Relaxed crystal structures

LiPd2Pb (Fm-3m), relaxed in PBE:
{"group": "Fm-3m", "cell": {"a": 6.496}, "sites": [["Li", "4a", 0, 0, 0], ["Pd", "8c", 0.25, 0.25, 0.25], ["Pb", "4b", 0.5, 0.5, 0.5]]}

LiBa2Si3 (P6/mmm), relaxed in PBE:
{"group": "P6/mmm", "cell": {"a": 8.69, "c": 4.956}, "sites": [["Ba", "1a", 0, 0, 0], ["Ba", "3f", 0.5, 0, 0], ["Li", "2d", "1/3", "2/3", 0.5], ["Si", "6m", 0.1597, 0.3194, 0.5]]}

LiBa3N (P63/mmc), relaxed in PBE:
{"group": "P6_3/mmc", "cell": {"a": 8.256, "c": 6.875}, "sites": [["Ba", "6h", 0.1467, 0.2934, 0.25], ["N", "2a", 0, 0, 0], ["Li", "2d", "1/3", "2/3", 0.75]]}

Cs4LiSiO4 (I-4), relaxed in PBE:
{"group": "I-4", "cell": {"a": 13.842, "c": 4.866}, "sites": [["Si", "2a", 0, 0, 0], ["Li", "2b", 0, 0, 0.5], ["O", "8g", 0.0895, 0.0332, 0.2074], ["Cs", "8g", 0.2151, 0.0297, 0.6936]]}

Cs4LiAlO4 (I-4), relaxed in PBE:
{"group": "I-4", "cell": {"a": 10.766, "c": 5.029}, "sites": [["Al", "2a", 0, 0, 0], ["Li", "2b", 0, 0, 0.5], ["O", "8g", 0.1056, 0.0789, 0.2212], ["Cs", "8g", 0.2455, 0.105, 0.6913]]}

LiTiO2 (I41/amd), relaxed in PBE:
{"group": "I4_1/amd", "origin": 1, "cell": {"a": 4.068, "c": 8.5}, "sites": [["Ti", "4a", 0, 0, 0], ["Li", "4b", 0, 0, 0.5], ["O", "8e", 0, 0, 0.2487]]}

CsLiZr2S4 (R-3m), relaxed in PBE:
{"group": "R-3m", "cell": {"a": 3.708, "c": 43.186}, "sites": [["Li", "3a", 0, 0, 0], ["Cs", "3b", 0, 0, 0.5], ["Zr", "6c", 0, 0, 0.2615], ["S", "6c", 0, 0, 0.1065], ["S", "6c", 0, 0, 0.3694]]}

Cs4LiTiO4 (I-4), relaxed in PBE:
{"group": "I-4", "cell": {"a": 13.566, "c": 5.03}, "sites": [["Ti", "2a", 0, 0, 0], ["Li", "2b", 0, 0, 0.5], ["O", "8g", 0.0853, 0.062, 0.2283], ["Cs", "8g", 0.2236, 0.052, 0.6686]]}

Rb4LiSiO4 (I-4), relaxed in PBE:
{"group": "I-4", "cell": {"a": 12.647, "c": 4.8}, "sites": [["Si", "2a", 0, 0, 0], ["Li", "2b", 0, 0, 0.5], ["O", "8g", 0.0951, 0.0441, 0.2087], ["Rb", "8g", 0.2211, 0.0437, 0.6922]]}

Cs7Li2Si2O8 (P-1), relaxed in PBE:
{"group": "P-1", "cell": {"a": 13.987, "b": 9.935, "c": 4.892, "alpha": 94.95, "beta": 94.32, "gamma": 81.58}, "sites": [["Cs", "1a", 0, 0, 0], ["Cs", "2i", 0.3256, 0.3742, 0.0874], ["Cs", "2i", 0.9238, 0.3871, 0.6601], ["Cs", "2i", 0.288, 0.9929, 0.6537], ["Si", "2i", 0.1421, 0.2398, 0.3594], ["Li", "2i", 0.1366, 0.2469, 0.8599], ["O", "2i", 0.1989, 0.3414, 0.5858], ["O", "2i", 0.0938, 0.1385, 0.5446], ["O", "2i", 0.0593, 0.3277, 0.1589], ["O", "2i", 0.2209, 0.1504, 0.1483]]}

Cs7Li2(PO4)2 (P-1), relaxed in PBE:
{"group": "P-1", "cell": {"a": 14.303, "b": 10.169, "c": 4.911, "alpha": 96, "beta": 83.01, "gamma": 80.73}, "sites": [["Cs", "1a", 0, 0, 0], ["Cs", "2i", 0.3711, 0.3473, 0.2027], ["Cs", "2i", 0.9137, 0.3958, 0.7301], ["Cs", "2i", 0.3038, 0.9618, 0.5208], ["P", "2i", 0.1363, 0.2378, 0.3011], ["Li", "2i", 0.1425, 0.2479, 0.802], ["O", "2i", 0.172, 0.3466, 0.4936], ["O", "2i", 0.1001, 0.1381, 0.4946], ["O", "2i", 0.0541, 0.3054, 0.1494], ["O", "2i", 0.2185, 0.1653, 0.068]]}

Cs7Li2Si2O8 (P-1), relaxed in PBE:
{"group": "P-1", "cell": {"a": 11.768, "b": 12.771, "c": 4.893, "alpha": 97.19, "beta": 82.04, "gamma": 76.68}, "sites": [["Cs", "1a", 0, 0, 0], ["Cs", "2i", 0.2619, 0.163, 0.3359], ["Cs", "2i", 0.8561, 0.5155, 0.2519], ["Cs", "2i", 0.7483, 0.2522, 0.5816], ["Si", "2i", 0.9966, 0.262, 0.8042], ["Li", "2i", 0.9989, 0.267, 0.3015], ["O", "2i", 0.1125, 0.2648, 0.9616], ["O", "2i", 0.8856, 0.2576, 0.0505], ["O", "2i", 0.9566, 0.3712, 0.6523], ["O", "2i", 1.0261, 0.157, 0.5458]]}

Cs4LiSiO4 (P-4), relaxed in PBE:
{"group": "P-4", "cell": {"a": 9.723, "c": 4.871}, "sites": [["Si", "1a", 0, 0, 0], ["Li", "1b", 0, 0, 0.5], ["O", "4h", 0.0688, 0.1171, 0.2073], ["Cs", "4h", 0.2058, 0.2303, 0.6959]]}

Cs4LiSiO4 (P-1), relaxed in PBE:
{"group": "P-1", "cell": {"a": 11.528, "b": 15.208, "c": 4.883, "alpha": 94.58, "beta": 80.2, "gamma": 104.51}, "sites": [["Cs", "2i", 0.1414, -0.0157, 0.7497], ["Cs", "2i", 0.9168, 0.2835, 0.5634], ["Cs", "2i", 0.4029, 0.1974, 0.3115], ["Cs", "2i", 0.2594, 0.3994, 0.8266], ["Si", "2i", 0.1381, 0.198, 0.1217], ["Li", "2i", 0.1308, 0.1915, 0.6248], ["O", "2i", 0.02, 0.202, 0.9746], ["O", "2i", 0.253, 0.1998, 0.8627], ["O", "2i", 0.1132, 0.1068, 0.3078], ["O", "2i", 0.1714, 0.2863, 0.3445]]}
